Relaxed structures: P-3m1 BaMg2Sb2(10-11) on P-3m1 BaMg2Bi2(10-11)

1 cell of BaMg2Sb2(10-11) on 1 of BaMg2Bi2(10-11), with [1-210] along [1-210]; the film is strained by +1.8% and +1.3% in the plane and −0.3% along its normal. The learned potential PET-MAD placed the film on the substrate, for up to three pairs of terminations. DFT then relaxed up to 6 Å on each side of the interface, with the rest of the substrate held and the rest of the film rigid, and the same atoms of each slab alone.

The interface (12 Ba, 12 Bi, 24 Mg and 12 Sb atoms), relaxed in r2SCAN+rVV10:
60
Lattice="4.8605 0 0 -2.4302 9.2601 0 0 0 56" pbc="T T F"
Mg 2.426 4.896 7.027
Bi -0.002 6.357 7.317
Ba 2.429 8.946 7.604
Bi 2.429 2.222 7.847
Mg -0.002 3.629 8.748
Mg 0.001 6.782 10.252
Bi 2.43 8.273 11.106
Ba 2.43 1.607 11.388
Bi 0 4.191 11.645
Mg 2.43 5.658 12.471
Mg 2.43 8.728 14.055
Bi 2.43 0.936 14.881
Ba 0 3.52 15.137
Bi 2.43 6.104 15.394
Mg 0 7.572 16.22
Mg 2.43 1.382 17.804
Bi 0 2.849 18.63
Ba 2.43 5.433 18.887
Bi 0 8.017 19.143
Mg 0 0.225 19.969
Mg 0 3.295 21.553
Bi 2.43 4.763 22.379
Ba 0.003 7.343 22.636
Bi 0.003 0.658 22.898
Mg 2.434 2.124 23.713
Mg 2.443 5.193 25.304
Bi 0.013 6.659 26.135
Ba -2.418 9.23 26.398
Bi 2.443 2.556 26.637
Mg 0.014 4.024 27.478
Mg 0.019 7.1 29.061
Sb 2.449 8.505 29.86
Ba 2.448 1.854 30.1
Sb 0.019 4.474 30.329
Mg 2.449 5.883 31.139
Mg 2.45 8.965 32.712
Sb 2.45 1.119 33.526
Ba 0.02 3.736 33.76
Sb 2.449 6.345 33.995
Mg 0.017 7.771 34.816
Mg 2.45 1.577 36.373
Sb 0.019 3.001 37.191
Ba 2.448 5.62 37.43
Sb 0.019 8.242 37.671
Mg 0.017 0.408 38.492
Mg 0.02 3.474 40.048
Sb 2.449 4.898 40.867
Ba 0.018 7.517 41.106
Sb 0.019 0.879 41.347
Mg 2.447 2.304 42.168
Mg 2.45 5.371 43.724
Sb 0.019 6.795 44.543
Ba 0.018 0.153 44.782
Sb 2.45 2.771 45.046
Mg 0.021 4.207 45.841
Mg 0.027 7.366 47.35
Sb 2.455 8.715 48.243
Ba 2.455 2.018 48.472
Sb 0.028 4.655 48.7
Mg 2.456 6.05 49

The strained slab of P-3m1 BaMg2Sb2(10-11) alone (6 Ba, 12 Mg and 12 Sb atoms), relaxed in r2SCAN+rVV10:
30
Lattice="4.8605 0 0 -2.4302 9.2601 0 0 0 33.6" pbc="T T F"
Mg 0.023 7.083 7.083
Sb 2.453 8.481 7.36
Ba 2.453 1.833 7.611
Sb 0.023 4.397 7.807
Mg 2.453 5.754 8.715
Mg 2.453 8.935 10.229
Sb 2.453 1.104 11.03
Ba 0.022 3.727 11.287
Sb 2.452 6.332 11.528
Mg 0.02 7.758 12.349
Mg 2.454 1.564 13.905
Sb 0.022 2.988 14.724
Ba 2.451 5.607 14.963
Sb 0.022 8.229 15.204
Mg 0.02 0.395 16.025
Mg 0.023 3.461 17.581
Sb 2.453 4.885 18.4
Ba 0.021 7.503 18.639
Sb 0.022 0.865 18.88
Mg 2.45 2.291 19.701
Mg 2.454 5.358 21.258
Sb 0.022 6.782 22.076
Ba 0.021 0.14 22.315
Sb 2.453 2.757 22.579
Mg 0.024 4.194 23.374
Mg 0.03 7.352 24.883
Sb 2.459 8.702 25.776
Ba 2.459 2.005 26.005
Sb 0.031 4.642 26.233
Mg 2.459 6.036 26.533
